Relaxed surfaces of AlRuO4 (P21/c)

Miller indices refer to the conventional cell with roughly a = 5.4 Å, b = 4.5 Å, c = 5.4 Å, beta = 113.6°. A slab's termination, or an adsorbate's site, needn't be the most stable one. Unless it was free, the lattice is the bulk crystal's, which may come from another functional.

A (11-1) slab (16 Al, 64 O and 16 Ru atoms), relaxed in r2SCAN:
96
Lattice="6.9931 0 0 2.119 10.5809 0 0 0 26.4472" pbc="T T F"
O 2.272 2.622 7.162
O 1.082 5.262 7.216
O 6.828 7.912 7.162
O 5.638 10.552 7.216
O 1.112 0.432 8.327
Ru 2.891 1.328 8.263
O 4.671 2.195 8.305
O 6.859 3.166 8.327
O 3.477 4.741 8.341
O 5.668 5.722 8.327
Ru 7.447 6.618 8.263
O 2.234 7.486 8.305
O 4.422 8.457 8.327
O 8.034 10.032 8.341
Al 1.681 3.919 8.395
Al 6.237 9.209 8.395
Ru 6.389 1.31 8.534
Ru 3.952 6.6 8.534
Al 5.168 3.955 8.662
Al 2.731 9.245 8.662
O 2.243 2.663 9.653
O 1.101 5.239 9.656
O 6.799 7.954 9.653
O 5.658 10.529 9.656
O 6.355 1.327 10.391
O 5.192 3.925 10.436
O 3.918 6.618 10.391
O 2.755 9.215 10.436
Al 2.286 2.618 11.497
Ru 1.065 5.257 11.543
Al 6.843 7.908 11.497
Ru 5.621 10.547 11.543
O 1.757 0.815 11.613
O 4.022 1.834 11.603
O 7.534 3.397 11.623
O 2.809 4.425 11.643
O 6.313 6.106 11.613
O 1.585 7.124 11.603
O 5.097 8.688 11.623
O 7.365 9.716 11.643
Al 5.762 2.642 11.667
Ru 4.563 5.27 11.721
Al 3.325 7.933 11.667
Ru 2.126 10.561 11.721
O 6.371 1.32 12.888
O 5.181 3.933 12.898
O 3.934 6.61 12.888
O 2.744 9.224 12.898
O 8.031 5.286 13.549
O 5.594 10.576 13.549
O 2.286 2.608 13.559
O 6.842 7.899 13.559
Ru 1.656 3.949 14.727
Ru 6.212 9.239 14.727
O 1.123 0.531 14.825
Al 2.895 1.286 14.781
O 4.634 2.094 14.845
O 6.899 3.113 14.834
O 3.411 4.793 14.804
O 5.679 5.822 14.825
Al 7.451 6.577 14.781
O 2.197 7.385 14.845
O 4.462 8.404 14.834
O 7.967 10.084 14.804
Al 6.37 1.31 14.95
Ru 5.155 3.962 14.905
Al 3.933 6.601 14.95
Ru 2.718 9.252 14.905
O 3.465 0.004 16.011
O 8.021 5.294 16.011
O 2.302 2.601 16.056
O 6.858 7.891 16.056
O 6.414 1.265 16.794
O 5.118 3.98 16.791
O 3.977 6.555 16.794
O 2.681 9.271 16.791
Al 8.044 5.264 17.785
Al 5.607 10.555 17.785
Ru 2.268 2.618 17.913
Ru 6.824 7.909 17.913
Al 6.975 0.01 18.052
O 1.797 0.762 18.12
O 3.986 1.733 18.142
O 7.545 3.496 18.12
O 2.742 4.477 18.106
Al 4.538 5.3 18.052
O 6.353 6.052 18.12
O 1.549 7.023 18.142
O 5.108 8.787 18.12
O 7.298 9.768 18.106
Ru 5.766 2.601 18.184
Ru 3.329 7.891 18.184
O 5.138 3.957 19.231
O 2.701 9.247 19.231
O 6.385 1.307 19.285
O 3.948 6.597 19.285
